Relaxed structures from a DFT study of the asymmetric 73° grain boundary (-1 0 4)/(2 0 1) in D022 Al3Ti

They can include metastable forms and reference structures, such as a clean host or a free molecule. Learned potentials proposed many of the starting structures, and made any amorphous part.

A form of the boundary (204 Al and 68 Ti atoms), relaxed in r2SCAN:
272
Lattice="7.6493 0 -0.0015 0 17.5381 -0.0114 0.0047 3.3269 32.1767" pbc="T T T"
Ti 5.737 0.002 -0.003
Al 5.73 8.748 -0.001
Al 1.912 8.769 0.004
Ti 1.906 17.515 0.005
Al 0 4.396 0.076
Al 3.824 4.396 0.076
Al 1.912 11.471 0.87
Al 5.737 11.469 0.867
Al 3.826 15.863 0.882
Al 7.648 15.864 0.882
Al 1.912 2.731 0.974
Al 5.736 2.732 0.977
Ti 3.826 7.1 0.992
Ti 7.648 7.1 0.992
Ti 1.912 14.206 1.782
Ti 5.736 14.206 1.79
Al 3.828 1.053 1.875
Al 7.645 1.053 1.875
Al 0.001 9.783 1.877
Al 3.824 9.782 1.877
Al 5.737 5.447 1.961
Al 1.912 5.451 1.961
Al 3.831 12.495 2.652
Al 7.642 12.496 2.652
Al 1.912 16.916 2.752
Al 5.736 16.921 2.762
Ti 0.002 3.782 2.864
Ti 3.822 3.782 2.864
Al 1.912 8.135 2.863
Al 5.737 8.127 2.856
Al 3.83 15.23 3.643
Al 7.643 15.229 3.643
Al 1.912 2.082 3.71
Al 5.737 2.099 3.73
Ti 1.911 10.84 3.715
Ti 5.736 10.832 3.682
Al 3.826 6.47 3.889
Al 7.647 6.47 3.89
Al 1.911 13.582 4.455
Al 5.736 13.574 4.547
Ti 3.841 17.932 4.64
Ti 7.632 17.933 4.64
Al 1.912 4.818 4.795
Al 5.736 4.812 4.803
Al 3.849 9.117 4.762
Al 7.623 9.117 4.761
Al 3.891 11.87 5.329
Al 7.581 11.87 5.329
Al 1.911 16.226 5.469
Al 5.736 16.177 5.486
Al 0.013 3.16 5.637
Al 3.81 3.16 5.637
Ti 1.911 7.477 5.855
Ti 5.736 7.489 5.866
Al 1.91 10.064 6.34
Al 1.911 1.396 6.36
Al 5.736 1.471 6.411
Al 5.735 10.105 6.5
Ti 3.861 14.512 6.503
Ti 7.61 14.511 6.505
Al 3.823 5.895 6.884
Al 7.649 5.895 6.883
Al 1.912 12.731 6.902
Al 3.973 17.162 7.347
Al 7.499 17.162 7.348
Ti 1.911 4.063 7.606
Ti 5.736 4.077 7.603
Al 4.318 12.021 7.869
Al 7.156 12.017 7.869
Al 1.912 15.474 7.979
Al 3.862 2.165 8.274
Al 7.611 2.165 8.274
Ti 0.041 8.837 8.265
Ti 3.786 8.837 8.264
Al 5.736 6.725 8.747
Al 1.913 10.851 8.706
Al 1.911 6.69 8.758
Al 1.912 17.947 8.807
Al 4.14 15.336 9.206
Al 7.333 15.337 9.208
Al 3.83 4.669 9.452
Al 7.643 4.669 9.452
Ti 1.912 13.375 9.542
Ti 5.737 13.313 9.751
Al 5.736 2.523 10.089
Al 1.911 2.61 10.127
Al 3.966 11.208 10.229
Al 7.509 11.207 10.23
Al 5.737 9.076 10.346
Al 1.912 8.956 10.454
Ti 3.87 17.965 10.536
Ti 7.602 17.965 10.536
Al 3.836 7.082 10.797
Al 7.636 7.083 10.798
Al 1.912 15.861 10.857
Al 5.736 15.881 11.14
Ti 1.911 5.042 11.343
Ti 5.736 5.03 11.339
Al 0.028 13.763 11.497
Al 3.796 13.763 11.497
Al 3.84 2.944 11.894
Al 7.633 2.944 11.894
Al 1.912 11.624 11.874
Al 5.736 11.678 12.039
Ti 3.829 9.552 12.351
Ti 7.644 9.552 12.351
Al 1.911 18.367 12.367
Al 5.736 18.371 12.383
Al 5.736 7.504 12.744
Al 1.912 7.488 12.77
Al 0.051 16.275 12.864
Al 3.772 16.275 12.864
Al 3.827 5.425 13.234
Al 7.645 5.425 13.233
Ti 1.911 14.181 13.337
Ti 5.736 14.174 13.334
Al 1.911 3.338 13.738
Al 5.736 3.346 13.758
Al 0.036 12.081 13.804
Al 3.787 12.082 13.804
Al 1.911 9.977 14.221
Al 5.736 9.974 14.227
Ti 3.822 18.783 14.225
Ti 7.65 18.783 14.224
Al 3.824 7.914 14.654
Al 7.649 7.914 14.652
Al 1.911 16.691 14.733
Al 5.736 16.68 14.697
Ti 1.911 5.831 15.115
Ti 5.736 5.835 15.117
Al 3.822 14.597 15.197
Al 7.65 14.598 15.195
Al 0.01 3.752 15.6
Al 3.813 3.752 15.6
Al 5.736 12.503 15.639
Al 1.911 12.512 15.659
Ti 3.824 10.422 16.089
Ti 7.648 10.422 16.088
Al 1.912 19.198 16.078
Al 5.736 19.184 16.089
Al 1.912 8.341 16.539
Al 5.737 8.332 16.52
Al 3.834 17.092 16.579
Al 7.638 17.092 16.579
Al 3.826 6.247 16.982
Al 7.647 6.246 16.982
Ti 1.912 15.009 17.061
Ti 5.736 15.013 17.064
Al 5.736 4.153 17.446
Al 1.911 4.164 17.482
Al 3.824 12.93 17.525
Al 7.648 12.93 17.525
Ti 3.826 2.061 17.954
Ti 7.647 2.061 17.954
Al 1.911 10.87 17.952
Al 5.736 10.867 17.958
Al 3.86 8.762 18.375
Al 7.612 8.763 18.375
Al 1.912 17.498 18.421
Al 5.736 17.506 18.441
Ti 1.912 6.67 18.845
Ti 5.736 6.663 18.841
Al 0.003 15.419 18.945
Al 3.821 15.419 18.945
Al 3.876 4.57 19.315
Al 7.597 4.569 19.315
Al 1.911 13.341 19.435
Al 5.736 13.356 19.408
Al 1.912 2.473 19.796
Al 5.736 2.477 19.811
Ti 0.004 11.292 19.828
Ti 3.819 11.292 19.827
Al 1.911 9.166 20.14
Al 5.736 9.22 20.305
Al 0.015 17.9 20.284
Al 3.808 17.9 20.285
Al 3.852 7.082 20.682
Al 7.62 7.081 20.682
Ti 1.911 15.814 20.84
Ti 5.736 15.802 20.835
Al 1.912 4.963 21.039
Al 5.735 4.983 21.322
Al 0.011 13.762 21.381
Al 3.812 13.762 21.382
Ti 0.045 2.879 21.643
Ti 3.778 2.879 21.643
Al 5.736 11.888 21.725
Al 1.911 11.768 21.832
Al 0.139 9.637 21.949
Al 3.682 9.637 21.95
Al 5.736 18.234 22.052
Al 1.911 18.321 22.09
Ti 1.91 7.531 22.428
Ti 5.735 7.469 22.637
Al 0.005 16.175 22.727
Al 3.818 16.175 22.727
Al 0.315 5.507 22.971
Al 3.507 5.508 22.972
Al 5.736 2.897 23.372
Al 1.912 14.12 23.432
Al 5.736 14.154 23.421
Al 5.735 9.993 23.472
Ti 3.862 12.007 23.915
Ti 7.607 12.007 23.914
Al 0.037 18.679 23.905
Al 3.786 18.679 23.905
Al 5.736 5.37 24.2
Al 0.492 8.827 24.31
Al 3.33 8.823 24.31
Ti 1.912 16.767 24.576
Ti 5.736 16.781 24.573
Al 0.149 3.682 24.831
Al 3.675 3.682 24.832
Al 5.736 8.113 25.277
Al 3.825 14.949 25.295
Al 7.648 14.949 25.295
Ti 0.037 6.333 25.674
Ti 3.787 6.332 25.676
Al 1.913 10.739 25.679
Al 5.737 10.78 25.839
Al 1.912 19.373 25.768
Al 5.736 19.448 25.818
Ti 1.912 13.355 26.313
Ti 5.737 13.367 26.324
Al 3.838 17.684 26.542
Al 7.634 17.684 26.541
Al 5.736 4.618 26.71
Al 1.911 4.667 26.693
Al 0.067 8.974 26.85
Al 3.757 8.974 26.85
Al 0.024 11.727 27.418
Al 3.799 11.727 27.417
Al 1.911 16.032 27.376
Al 5.736 16.026 27.384
Ti 0.016 2.911 27.539
Ti 3.807 2.912 27.538
Al 1.912 7.271 27.632
Al 5.736 7.262 27.724
Al 3.822 14.374 28.29
Al 7.65 14.374 28.288
Al 1.911 18.745 28.449
Al 0.004 5.615 28.536
Al 3.818 5.615 28.535
Ti 1.911 10.012 28.497
Ti 5.736 10.004 28.464
Al 5.736 18.762 28.469
Al 1.911 12.717 29.323
Al 5.735 12.709 29.316
Ti 3.826 17.062 29.315
Ti 7.645 17.062 29.315
Al 1.911 3.923 29.417
Al 5.736 3.928 29.427
Al 0.005 8.348 29.527
Al 3.817 8.349 29.527
Al 1.911 15.398 30.218
Al 5.736 15.393 30.218
Al 3.824 11.062 30.301
Al 7.647 11.061 30.302
Al 3.82 19.791 30.304
Al 7.652 19.791 30.302
Ti 1.911 6.638 30.389
Ti 5.736 6.639 30.397
Ti 3.822 13.744 31.187
Ti 7.649 13.744 31.185
Al 1.911 18.112 31.202
Al 5.736 18.113 31.205
Al 3.822 4.981 31.297
Al 7.649 4.98 31.296
Al 1.911 9.375 31.312
Al 5.736 9.373 31.309
Al 3.823 16.448 32.103
Al 7.648 16.448 32.103

A form of the boundary (210 Al and 70 Ti atoms), relaxed in r2SCAN:
280
Lattice="7.6493 0 -0.0019 0 17.5381 -0.0134 1.9165 5.4425 33.0475" pbc="T T T"
Al 0.954 3.58 0.334
Al 4.783 3.581 0.335
Al 2.868 7.945 0.423
Al 6.693 7.947 0.426
Al 2.869 16.683 0.494
Al 6.693 16.681 0.489
Ti 0.956 12.284 0.595
Ti 4.781 12.286 0.595
Ti 2.869 1.911 1.29
Ti 6.692 1.911 1.299
Al 0.955 6.29 1.308
Al 4.782 6.289 1.308
Al 2.868 10.65 1.512
Al 6.693 10.648 1.51
Al 0.962 14.984 1.507
Al 4.776 14.984 1.509
Al 2.868 4.618 2.191
Al 6.692 4.622 2.209
Al 0.951 17.72 2.21
Al 4.785 17.72 2.21
Ti 0.957 8.998 2.373
Ti 4.779 8.998 2.373
Al 2.868 13.344 2.493
Al 6.694 13.339 2.49
Al 0.944 2.916 3.103
Al 4.792 2.916 3.103
Al 2.868 7.308 3.179
Al 6.693 7.313 3.189
Ti 6.693 16.04 3.266
Ti 2.868 16.055 3.332
Al 0.957 11.69 3.473
Al 4.779 11.69 3.473
Al 2.868 1.253 3.967
Al 6.692 1.258 4.054
Ti 0.952 5.624 4.086
Ti 4.783 5.624 4.085
Al 2.868 10.022 4.345
Al 6.692 10.026 4.342
Al 0.961 14.366 4.429
Al 4.775 14.366 4.429
Al 2.868 3.853 4.849
Al 6.692 3.872 4.938
Al 0.888 17.1 4.871
Al 4.847 17.1 4.87
Al 0.953 8.36 5.146
Al 4.782 8.36 5.146
Ti 2.867 12.743 5.497
Ti 6.692 12.722 5.484
Al 2.867 6.632 5.858
Al 6.692 6.634 5.884
Ti 0.914 2.192 5.982
Ti 4.82 2.192 5.982
Al 6.692 15.364 6.077
Al 2.868 15.358 6.23
Al 0.959 11.087 6.424
Al 4.775 11.088 6.425
Al 2.867 17.943 6.413
Al 0.948 4.815 6.682
Al 4.787 4.815 6.681
Ti 2.867 9.248 7.126
Ti 6.692 9.253 7.124
Al 2.867 3.102 7.438
Al 0.495 17.237 7.372
Al 5.241 17.239 7.371
Ti 0.918 13.942 7.729
Ti 4.818 13.942 7.729
Al 0.938 7.371 7.811
Al 4.796 7.371 7.811
Al 2.867 11.883 8.309
Al 6.691 11.872 8.31
Al 6.692 5.367 8.367
Al 2.867 5.571 8.367
Al 0.687 3.047 8.71
Al 5.047 3.046 8.71
Al 0.954 9.876 8.983
Al 4.78 9.876 8.983
Ti 2.867 18.563 9.032
Ti 6.693 18.551 9.221
Al 6.691 7.767 9.639
Al 2.867 7.819 9.663
Al 0.958 16.413 9.668
Al 4.778 16.413 9.667
Al 2.867 14.356 9.784
Al 6.692 14.352 9.814
Ti 0.942 5.668 10.129
Ti 4.792 5.668 10.129
Al 0.954 12.322 10.29
Al 4.779 12.322 10.29
Al 2.867 3.544 10.381
Al 6.692 3.568 10.642
Ti 2.867 10.265 10.871
Ti 6.692 10.254 10.868
Al 0.979 18.964 10.987
Al 4.755 18.964 10.987
Al 0.945 8.182 11.435
Al 4.789 8.182 11.435
Al 2.867 16.875 11.399
Al 6.692 16.865 11.422
Ti 0.962 14.776 11.806
Ti 4.772 14.776 11.806
Al 2.867 6.066 11.929
Al 6.691 6.079 11.946
Al 2.867 12.735 12.224
Al 6.691 12.735 12.227
Al 1.002 3.961 12.382
Al 4.733 3.961 12.383
Al 0.953 10.676 12.747
Al 4.78 10.676 12.747
Ti 2.867 19.406 12.828
Ti 6.691 19.398 12.828
Al 2.867 8.588 13.276
Al 6.691 8.593 13.286
Al 0.963 17.3 13.281
Al 4.771 17.3 13.282
Al 2.867 15.195 13.702
Al 6.691 15.203 13.696
Ti 0.957 6.49 13.76
Ti 4.775 6.49 13.759
Al 2.866 4.387 14.243
Al 6.691 4.379 14.21
Al 0.953 13.143 14.155
Al 4.78 13.143 14.155
Ti 2.867 11.071 14.636
Ti 6.691 11.073 14.639
Al 0.957 19.822 14.679
Al 4.776 19.822 14.68
Al 0.957 8.998 15.132
Al 4.777 8.998 15.132
Al 2.867 17.721 15.127
Al 6.691 17.721 15.128
Al 2.866 6.91 15.611
Al 6.691 6.906 15.61
Ti 0.954 15.635 15.583
Ti 4.779 15.635 15.583
Al 6.691 13.55 16.039
Al 2.867 13.55 16.041
Al 0.948 4.809 16.07
Al 4.785 4.809 16.07
Al 4.779 11.478 16.526
Al 8.603 11.478 16.524
Ti 2.866 20.247 16.518
Ti 6.691 20.246 16.521
Al 2.866 9.406 17.013
Al 6.691 9.405 17.011
Al 4.772 18.147 16.982
Al 8.61 18.147 16.982
Al 2.867 16.05 17.443
Al 6.691 16.046 17.441
Ti 4.779 7.32 17.469
Ti 8.603 7.32 17.47
Al 2.866 5.235 17.924
Al 6.691 5.235 17.925
Al 4.781 13.958 17.92
Al 8.601 13.958 17.92
Al 4.782 3.133 18.373
Al 8.601 3.133 18.373
Ti 2.867 11.883 18.413
Ti 6.691 11.885 18.416
Al 2.867 18.576 18.842
Al 6.692 18.569 18.809
Al 4.778 9.812 18.897
Al 8.605 9.812 18.897
Al 6.691 7.761 19.35
Ti 4.782 16.466 19.293
Ti 8.6 16.466 19.292
Al 2.866 7.753 19.356
Al 4.787 5.655 19.77
Al 8.595 5.655 19.771
Al 2.866 14.363 19.766
Al 6.691 14.368 19.776
Ti 6.691 3.549 20.224
Ti 2.866 3.558 20.224
Al 4.777 12.279 20.305
Al 8.605 12.279 20.305
Al 4.825 18.995 20.669
Al 8.556 18.995 20.67
Al 2.866 10.22 20.825
Al 6.691 10.22 20.828
Al 2.866 16.877 21.106
Al 6.691 16.89 21.123
Ti 4.786 8.18 21.246
Ti 8.595 8.18 21.246
Al 2.866 6.091 21.63
Al 4.769 14.773 21.617
Al 8.613 14.773 21.617
Al 6.69 6.081 21.653
Al 4.802 3.991 22.066
Al 8.578 3.991 22.065
Ti 2.866 12.702 22.184
Ti 6.691 12.69 22.181
Al 2.866 19.387 22.41
Al 6.69 19.411 22.671
Al 4.778 10.633 22.763
Al 8.603 10.633 22.762
Ti 4.766 17.287 22.923
Ti 8.616 17.287 22.923
Al 2.866 8.603 23.239
Al 6.691 8.6 23.268
Al 4.78 6.543 23.385
Al 8.6 6.543 23.384
Al 6.691 15.137 23.389
Al 2.866 15.189 23.413
Ti 2.865 4.405 23.831
Ti 6.69 4.392 24.021
Al 4.778 13.079 24.069
Al 8.603 13.079 24.07
Al 4.51 19.91 24.342
Al 8.871 19.909 24.342
Al 2.866 11.084 24.742
Al 6.691 11.072 24.743
Al 6.691 17.384 24.685
Al 2.866 17.588 24.685
Al 4.761 15.584 25.241
Al 8.62 15.584 25.241
Ti 4.74 9.013 25.323
Ti 8.639 9.013 25.323
Al 6.691 19.854 25.614
Al 4.317 5.716 25.681
Al 9.062 5.719 25.68
Ti 2.866 13.703 25.928
Ti 6.691 13.707 25.926
Al 4.771 18.14 26.371
Al 8.61 18.14 26.37
Al 6.69 5.012 26.639
Al 4.782 11.867 26.627
Al 8.598 11.868 26.628
Al 6.69 7.597 26.822
Al 2.866 7.592 26.975
Ti 4.738 20.763 27.07
Ti 8.644 20.764 27.07
Al 2.865 16.321 27.168
Al 6.69 16.323 27.194
Ti 2.866 10.233 27.568
Ti 6.69 10.213 27.555
Al 4.776 14.595 27.906
Al 8.605 14.595 27.906
Al 2.865 19.083 28.114
Al 4.71 5.855 28.182
Al 8.67 5.855 28.181
Al 6.69 19.103 28.203
Al 4.783 8.589 28.623
Al 8.596 8.589 28.623
Al 2.866 12.929 28.71
Al 6.69 12.934 28.707
Ti 4.774 17.332 28.967
Ti 8.606 17.332 28.966
Al 2.865 21.698 28.998
Al 6.69 21.703 29.085
Al 4.779 11.265 29.579
Al 8.601 11.266 29.579
Ti 6.69 6.901 29.72
Ti 2.864 6.915 29.786
Al 2.865 15.642 29.864
Al 6.69 15.647 29.873
Al 4.766 20.04 29.949
Al 8.613 20.039 29.95
Al 2.864 9.617 30.562
Al 6.689 9.612 30.559
Ti 4.778 13.957 30.679
Ti 8.601 13.958 30.679
Al 4.772 5.235 30.842
Al 8.607 5.235 30.842
Al 2.865 18.333 30.844
Al 6.69 18.337 30.861
Al 4.782 7.971 31.544
Al 8.596 7.972 31.545
Al 2.865 12.308 31.542
Al 6.689 12.306 31.541
Al 4.776 16.666 31.744
Al 8.603 16.665 31.744
Ti 2.866 21.044 31.753
Ti 6.688 21.044 31.762
Ti 4.777 10.669 32.457
Ti 8.601 10.671 32.457
Al 2.865 6.275 32.563
Al 6.689 6.273 32.558
Al 2.865 15.009 32.626
Al 6.689 15.01 32.63
Al 4.775 19.375 32.717
Al 8.604 19.375 32.718

A form of the boundary (204 Al and 68 Ti atoms), relaxed in r2SCAN:
272
Lattice="7.6493 0 -0.004 0 17.5381 -0.0143 0.234 -4.3496 32.2105" pbc="T T T"
Al 1.911 0.001 0
Ti 1.894 8.742 -0.003
Ti 5.739 8.77 -0.001
Al 5.722 17.511 -0.003
Al 3.823 13.13 0.079
Al 7.647 13.127 0.081
Al 1.91 2.735 0.865
Al 5.744 2.736 0.863
Al 3.826 7.116 0.889
Al 7.651 7.114 0.892
Al 1.913 11.465 1.004
Al 5.735 11.465 1.004
Ti 7.647 15.848 0.974
Ti 3.821 15.85 0.967
Al 3.825 1.048 1.822
Al 7.647 1.05 1.818
Ti 1.919 5.459 1.791
Ti 5.736 5.46 1.79
Al 3.827 9.815 1.917
Al 7.651 9.816 1.916
Al 1.909 14.168 1.933
Al 5.734 14.166 1.932
Al 3.828 3.77 2.69
Al 7.653 3.786 2.694
Al 1.914 8.162 2.794
Al 5.742 8.159 2.795
Al 1.902 16.892 2.783
Al 5.737 16.892 2.783
Ti 3.821 12.506 2.909
Ti 7.649 12.501 2.904
Ti 1.903 2.107 3.649
Ti 5.75 2.113 3.649
Al 3.826 6.496 3.669
Al 7.661 6.487 3.674
Al 1.915 10.853 3.838
Al 5.74 10.852 3.835
Al 3.816 15.207 3.803
Al 7.64 15.199 3.803
Al 3.816 0.385 4.529
Al 7.628 0.387 4.542
Al 5.734 4.84 4.543
Al 1.925 4.825 4.564
Ti 3.831 9.191 4.725
Ti 7.658 9.193 4.725
Al 1.9 13.548 4.789
Al 5.732 13.541 4.785
Al 3.84 3.146 5.434
Al 7.648 3.165 5.407
Al 1.926 7.501 5.564
Al 5.748 7.502 5.562
Ti 1.879 16.294 5.628
Ti 5.715 16.269 5.61
Al 3.824 11.878 5.794
Al 7.652 11.877 5.797
Al 5.649 1.432 6.341
Al 1.946 1.458 6.285
Ti 3.831 5.794 6.437
Ti 7.674 5.804 6.43
Al 1.927 10.204 6.686
Al 5.747 10.206 6.685
Al 3.816 14.549 6.672
Al 7.597 14.544 6.691
Al 7.54 -0.211 7.242
Al 5.778 4.058 7.216
Al 3.784 -0.202 7.269
Al 1.876 3.954 7.295
Al 3.846 8.524 7.505
Al 7.674 8.525 7.505
Ti 1.912 12.912 7.804
Ti 5.724 12.88 7.774
Al 1.935 6.75 8.249
Al 5.781 6.767 8.244
Al 1.859 15.596 8.221
Ti 3.89 2.433 8.298
Al 5.638 15.507 8.404
Al 3.846 11.245 8.755
Al 7.673 11.253 8.758
Ti 1.592 1.127 8.883
Al 6.488 1.996 8.943
Al 7.671 4.828 8.974
Al 3.88 4.967 9.01
Ti 1.954 9.403 9.479
Ti 5.782 9.413 9.474
Al 4.214 0.106 9.749
Al 7.189 -0.531 9.805
Al 3.888 7.465 10.139
Al 7.71 7.45 10.124
Ti 0.116 14.176 10.129
Ti 3.796 14.153 10.112
Al 2.008 -1.221 10.552
Al 1.955 12.02 10.648
Al 5.784 12.064 10.628
Al 1.969 5.377 10.684
Al 5.819 5.403 10.693
Al 0.222 3.09 11.006
Al 3.946 3.18 10.992
Al 3.886 9.993 11.316
Al 7.707 9.978 11.319
Ti 2.151 1.158 11.569
Ti 5.895 1.182 11.555
Al 1.982 7.854 11.946
Al 5.812 7.861 11.949
Al 4.094 -0.967 12.068
Al 7.676 -0.962 12.189
Al 5.834 14.44 12.202
Al 1.992 14.363 12.314
Ti 3.915 5.755 12.45
Ti 0.099 5.749 12.45
Al 3.904 12.434 12.648
Al 7.72 12.429 12.655
Al 2.064 3.645 12.898
Al 5.879 3.643 12.859
Ti 1.986 10.367 13.202
Ti 5.811 10.367 13.198
Al 0.154 1.57 13.398
Al 3.985 1.593 13.407
Al 3.909 8.272 13.747
Al 7.733 8.272 13.749
Al 2.079 -0.555 13.792
Al 5.847 -0.496 13.92
Ti 3.943 14.909 14.21
Ti 7.741 14.899 14.245
Al 2.015 6.157 14.278
Al 5.843 6.156 14.274
Al 1.998 12.845 14.624
Al 5.825 12.854 14.584
Al 0.123 4.068 14.76
Al 3.959 4.072 14.768
Al 3.909 10.767 15.077
Al 7.725 10.77 15.075
Ti 2.049 1.98 15.251
Ti 5.879 1.987 15.257
Al 2 8.682 15.597
Al 5.824 8.681 15.599
Al 0.153 -0.106 15.707
Al 3.926 -0.1 15.728
Ti 3.933 6.581 16.104
Ti 7.758 6.581 16.1
Al 5.834 15.343 16.103
Al 2.033 15.357 16.09
Al 3.941 13.262 16.479
Al 7.713 13.268 16.5
Al 2.043 4.481 16.608
Al 5.867 4.481 16.61
Ti 1.988 11.176 16.95
Ti 5.818 11.182 16.956
Al 0.141 2.392 17.132
Al 3.958 2.395 17.13
Al 3.908 9.09 17.439
Al 7.744 9.094 17.447
Al 2.042 0.308 17.623
Al 5.869 0.317 17.583
Al 2.024 7.006 17.933
Al 5.852 7.005 17.929
Ti 3.924 -1.747 17.997
Ti 7.775 -1.737 17.958
Al 2.02 13.659 18.287
Al 5.787 13.717 18.415
Al 0.134 4.891 18.458
Al 3.958 4.89 18.46
Al 3.882 11.569 18.8
Al 7.712 11.592 18.809
Ti 2.056 2.795 19.009
Ti 5.881 2.795 19.005
Al 1.988 9.519 19.348
Al 5.803 9.518 19.309
Al 0.147 0.734 19.552
Al 3.963 0.728 19.559
Ti 3.952 7.407 19.757
Ti 7.768 7.413 19.757
Al 5.874 -1.201 19.893
Al 2.033 -1.278 20.005
Al 0.191 14.124 20.018
Al 3.773 14.129 20.139
Al 2.055 5.301 20.258
Al 5.885 5.308 20.261
Ti 5.715 12.004 20.638
Ti 1.972 11.98 20.652
Al 0.16 3.184 20.888
Al 3.981 3.169 20.891
Al 3.921 9.982 21.215
Al 7.645 10.072 21.201
Al 2.048 7.759 21.514
Al 5.898 7.785 21.523
Al 2.083 1.098 21.579
Al 5.912 1.143 21.559
Al 5.858 14.383 21.655
Ti 4.071 -0.991 22.095
Ti 7.751 -1.014 22.078
Al 3.979 5.698 22.068
Al 7.806 5.712 22.079
Al 0.678 13.693 22.402
Al 3.652 13.056 22.458
Ti 2.084 3.749 22.733
Ti 5.913 3.759 22.728
Al 3.987 8.195 23.197
Al 0.196 8.334 23.233
Al 1.379 11.166 23.264
Ti 6.274 12.035 23.324
Al 0.194 1.909 23.449
Al 4.02 1.917 23.452
Al 2.229 -2.345 23.803
Ti 3.977 10.729 23.909
Al 6.008 -2.433 23.986
Al 2.086 6.395 23.964
Al 5.931 6.412 23.958
Ti 2.142 0.282 24.433
Ti 5.955 0.25 24.403
Al 0.193 4.637 24.702
Al 4.021 4.638 24.702
Al 5.991 9.208 24.912
Al 4.083 13.364 24.938
Al 2.089 9.104 24.991
Al 0.327 13.373 24.965
Al 0.27 -1.382 25.516
Al 4.05 -1.387 25.535
Al 2.119 2.956 25.522
Al 5.94 2.958 25.521
Ti 0.192 7.358 25.777
Ti 4.036 7.368 25.77
Al 2.217 11.73 25.866
Al 5.921 11.704 25.922
Al 0.214 1.285 26.41
Al 4.043 1.285 26.413
Ti 2.151 -3.107 26.597
Ti 5.988 -3.132 26.579
Al 2.119 5.66 26.645
Al 5.941 5.661 26.643
Al 0.219 9.997 26.8
Al 4.026 10.016 26.773
Al 2.135 -0.379 27.422
Al 5.966 -0.386 27.418
Ti 0.209 3.969 27.482
Ti 4.035 3.971 27.482
Al 5.942 8.337 27.643
Al 2.132 8.322 27.664
Al 0.239 12.776 27.665
Al 4.051 12.777 27.678
Al 0.227 -2.036 28.404
Al 4.05 -2.045 28.404
Al 2.127 2.31 28.372
Al 5.951 2.31 28.369
Al 4.04 6.666 28.538
Al 7.855 6.675 28.529
Ti 2.117 11.049 28.558
Ti 5.964 11.055 28.558
Ti 0.217 0.661 29.303
Ti 4.046 0.657 29.298
Al 2.129 -3.73 29.424
Al 5.965 -3.73 29.424
Al 2.124 5.003 29.412
Al 5.952 5 29.413
Al 0.214 9.376 29.513
Al 4.039 9.392 29.517
Al 2.133 -1.004 30.275
Al 5.957 -1.006 30.274
Al 4.039 3.347 30.29
Al 7.865 3.346 30.287
Ti 2.131 7.702 30.417
Ti 5.948 7.703 30.416
Al 4.042 12.115 30.385
Al 7.869 12.112 30.385
Ti 4.046 -2.688 31.24
Ti 7.869 -2.686 31.229
Al 2.132 1.697 31.203
Al 5.954 1.697 31.203
Al 4.04 6.046 31.318
Al 7.865 6.048 31.311
Al 2.123 10.426 31.344
Al 5.957 10.427 31.342
Al 4.044 0.033 32.128
Al 7.869 0.035 32.122
